Relaxed structures from a DFT study of the fcc Cu(111) / 7.5 B atoms per nm² / fcc Cu(111) junction

They can include metastable forms and reference structures, such as a clean host or a free molecule. Learned potentials proposed many of the starting structures, and made any amorphous part.

One of the parted halves (Cu60), relaxed in r2SCAN with the first 24 atoms held:
60
Lattice="8.7585 0 0 -4.3793 7.5851 0 0 0 32" pbc="T T F"
Cu 2.92 0 6.5
Cu 7.299 0 6.5
Cu 0.73 1.264 6.5
Cu 5.109 1.264 6.5
Cu -1.46 2.528 6.5
Cu 2.92 2.528 6.5
Cu 0.73 3.793 6.5
Cu 5.109 3.793 6.5
Cu -1.46 5.057 6.5
Cu 2.92 5.057 6.5
Cu -3.649 6.321 6.5
Cu 0.73 6.321 6.5
Cu 1.46 0 8.564
Cu 5.839 0 8.564
Cu -0.73 1.264 8.564
Cu 3.649 1.264 8.564
Cu 1.46 2.528 8.564
Cu 5.839 2.528 8.564
Cu -0.73 3.793 8.564
Cu 3.649 3.793 8.564
Cu -2.92 5.057 8.564
Cu 1.46 5.057 8.564
Cu -0.73 6.321 8.564
Cu 3.649 6.321 8.564
Cu 0.006 0 10.623
Cu 4.385 0 10.623
Cu 2.195 1.264 10.623
Cu 6.575 1.264 10.623
Cu 0.006 2.528 10.623
Cu 4.385 2.529 10.623
Cu -2.184 3.793 10.623
Cu 2.195 3.793 10.623
Cu 0.006 5.057 10.622
Cu 4.385 5.057 10.623
Cu -2.183 6.321 10.623
Cu 2.195 6.321 10.623
Cu 2.931 0 12.682
Cu 7.311 0 12.682
Cu 0.741 1.264 12.682
Cu 5.121 1.265 12.682
Cu -1.448 2.528 12.682
Cu 2.931 2.529 12.682
Cu 0.741 3.793 12.682
Cu 5.121 3.793 12.682
Cu -1.448 5.057 12.682
Cu 2.931 5.057 12.682
Cu -3.638 6.321 12.682
Cu 0.742 6.321 12.682
Cu 1.466 0 14.727
Cu 5.846 0.001 14.727
Cu -0.724 1.264 14.729
Cu 3.657 1.265 14.725
Cu 1.465 2.529 14.726
Cu 5.846 2.529 14.728
Cu -0.724 3.793 14.729
Cu 3.657 3.793 14.726
Cu -2.914 5.057 14.728
Cu 1.465 5.057 14.727
Cu -0.724 6.321 14.726
Cu 3.656 6.321 14.728

One of the parted halves (B5Cu58), relaxed in r2SCAN with the first 24 atoms held:
63
Lattice="8.7585 0 0 -4.3793 7.5851 0 0 0 32" pbc="T T F"
Cu 1.545 0.156 23.095
Cu 5.924 0.156 23.095
Cu -0.645 1.42 23.095
Cu 3.734 1.42 23.095
Cu 1.545 2.684 23.095
Cu 5.924 2.684 23.095
Cu -0.645 3.948 23.095
Cu 3.734 3.948 23.095
Cu -2.835 5.213 23.095
Cu 1.545 5.213 23.095
Cu -0.645 6.477 23.095
Cu 3.734 6.477 23.095
Cu 0.085 0.156 25.159
Cu 4.464 0.156 25.159
Cu 2.274 1.42 25.159
Cu 6.654 1.42 25.159
Cu 0.085 2.684 25.159
Cu 4.464 2.684 25.159
Cu -2.105 3.948 25.159
Cu 2.274 3.948 25.159
Cu 0.085 5.213 25.159
Cu 4.464 5.213 25.159
Cu -2.105 6.477 25.159
Cu 2.274 6.477 25.159
B 6.874 1.835 16.718
Cu 1.38 7.507 16.745
Cu 3.862 3.597 16.849
Cu 1.146 0.109 16.864
Cu 3.4 1.035 16.864
B 5.165 1.857 16.914
Cu 1.573 2.657 16.933
Cu -0.777 3.744 16.889
Cu 1.388 5.028 16.911
Cu -2.898 5.241 16.942
Cu 3.543 6.009 16.866
Cu -0.754 6.263 16.914
B 7.729 0.364 17.013
B -0.184 1.76 17.013
B 5.962 3.268 17.067
Cu 6.652 1.444 18.901
Cu 2.314 3.95 18.943
Cu -2.149 6.526 18.949
Cu 2.231 6.47 18.949
Cu 4.446 0.121 18.959
Cu 0.004 0.155 19.002
Cu 2.248 1.413 19.011
Cu 4.485 2.624 18.982
Cu 0.102 2.683 19.025
Cu -2.132 3.978 19.031
Cu 0.056 5.187 18.985
Cu 4.447 5.196 19.013
Cu 3.001 0.156 21.033
Cu 7.355 0.163 21.034
Cu 5.195 1.41 21.029
Cu -1.387 2.682 21.043
Cu 3.001 2.688 21.024
Cu 0.814 3.951 21.034
Cu -1.389 5.226 21.036
Cu 2.985 5.219 21.029
Cu -3.576 6.482 21.03
Cu 0.801 6.474 21.024
Cu 0.807 1.414 21.057
Cu 5.175 3.944 21.056

One of the parted halves (B5Cu70), relaxed in r2SCAN with the first 24 atoms held:
75
Lattice="8.7585 0 0 -4.3793 7.5851 0 0 0 32" pbc="T T F"
Cu 2.92 0 6.5
Cu 7.299 0 6.5
Cu 0.73 1.264 6.5
Cu 5.109 1.264 6.5
Cu -1.46 2.528 6.5
Cu 2.92 2.528 6.5
Cu 0.73 3.793 6.5
Cu 5.109 3.793 6.5
Cu -1.46 5.057 6.5
Cu 2.92 5.057 6.5
Cu -3.649 6.321 6.5
Cu 0.73 6.321 6.5
Cu 1.46 0 8.564
Cu 5.839 0 8.564
Cu -0.73 1.264 8.564
Cu 3.649 1.264 8.564
Cu 1.46 2.528 8.564
Cu 5.839 2.528 8.564
Cu -0.73 3.793 8.564
Cu 3.649 3.793 8.564
Cu -2.92 5.057 8.564
Cu 1.46 5.057 8.564
Cu -0.73 6.321 8.564
Cu 3.649 6.321 8.564
Cu 2.191 1.265 10.618
Cu 6.577 1.269 10.619
Cu 0.007 2.532 10.623
Cu 4.385 2.525 10.623
Cu -2.183 3.795 10.623
Cu 2.192 3.791 10.622
Cu 0.006 5.056 10.633
Cu 4.387 5.053 10.615
Cu -2.182 6.319 10.62
Cu 2.193 6.322 10.618
Cu -4.378 7.584 10.623
Cu 0.008 7.584 10.618
Cu 2.938 0.005 12.671
Cu 7.295 0.011 12.685
Cu 0.737 1.263 12.685
Cu 5.137 1.256 12.689
Cu -1.442 2.542 12.69
Cu 2.928 2.522 12.686
Cu 0.751 3.788 12.708
Cu 5.121 3.786 12.683
Cu -1.456 5.064 12.704
Cu 2.933 5.061 12.672
Cu -3.64 6.315 12.68
Cu 0.743 6.32 12.699
Cu -0.73 1.294 14.743
Cu 3.724 1.279 14.723
Cu 5.876 2.54 14.742
Cu 3.644 3.802 14.708
Cu -0.744 6.33 14.749
Cu 3.641 6.384 14.714
Cu -2.892 7.576 14.702
Cu 1.489 2.464 14.776
Cu -0.704 3.821 14.751
Cu 1.492 5.037 14.751
Cu 5.784 5.043 14.767
Cu 1.456 7.561 14.824
B 2.848 7.028 16.71
Cu 0.244 0.267 16.805
B 4.658 0.922 16.752
Cu 2.513 1.179 16.838
Cu 0.04 2.631 16.8
Cu 4.503 2.87 16.819
Cu 2.192 3.642 16.815
Cu -2.106 3.874 16.799
Cu 4.158 5.292 16.834
Cu -2.309 6.241 16.8
Cu 6.644 1.395 16.925
Cu 0.063 5.138 16.889
B 2.086 5.593 16.902
B -0.559 7.111 16.89
B 1.15 7.035 16.99

One of the parted halves (Cu48), relaxed in r2SCAN with the first 24 atoms held:
48
Lattice="8.7585 0 0 -4.3793 7.5851 0 0 0 32" pbc="T T F"
Cu 1.545 0.156 23.095
Cu 5.924 0.156 23.095
Cu -0.645 1.42 23.095
Cu 3.734 1.42 23.095
Cu 1.545 2.684 23.095
Cu 5.924 2.684 23.095
Cu -0.645 3.948 23.095
Cu 3.734 3.948 23.095
Cu -2.835 5.213 23.095
Cu 1.545 5.213 23.095
Cu -0.645 6.477 23.095
Cu 3.734 6.477 23.095
Cu 0.085 0.156 25.159
Cu 4.464 0.156 25.159
Cu 2.274 1.42 25.159
Cu 6.654 1.42 25.159
Cu 0.085 2.684 25.159
Cu 4.464 2.684 25.159
Cu -2.105 3.948 25.159
Cu 2.274 3.948 25.159
Cu 0.085 5.213 25.159
Cu 4.464 5.213 25.159
Cu -2.105 6.477 25.159
Cu 2.274 6.477 25.159
Cu 0.068 0.155 19.009
Cu 4.449 0.156 19.009
Cu 2.259 1.42 19.01
Cu 6.638 1.42 19.01
Cu 0.07 2.684 19.01
Cu 4.448 2.683 19.01
Cu -2.121 3.949 19.01
Cu 2.26 3.947 19.009
Cu 0.07 5.212 19.01
Cu 4.447 5.212 19.008
Cu -2.121 6.477 19.009
Cu 2.259 6.477 19.009
Cu 2.995 0.155 21.046
Cu 7.375 0.156 21.046
Cu 0.806 1.42 21.046
Cu 5.186 1.42 21.046
Cu -1.383 2.685 21.046
Cu 2.996 2.683 21.046
Cu 0.807 3.948 21.046
Cu 5.186 3.949 21.045
Cu -1.385 5.213 21.046
Cu 2.996 5.212 21.046
Cu -3.574 6.477 21.045
Cu 0.807 6.477 21.046
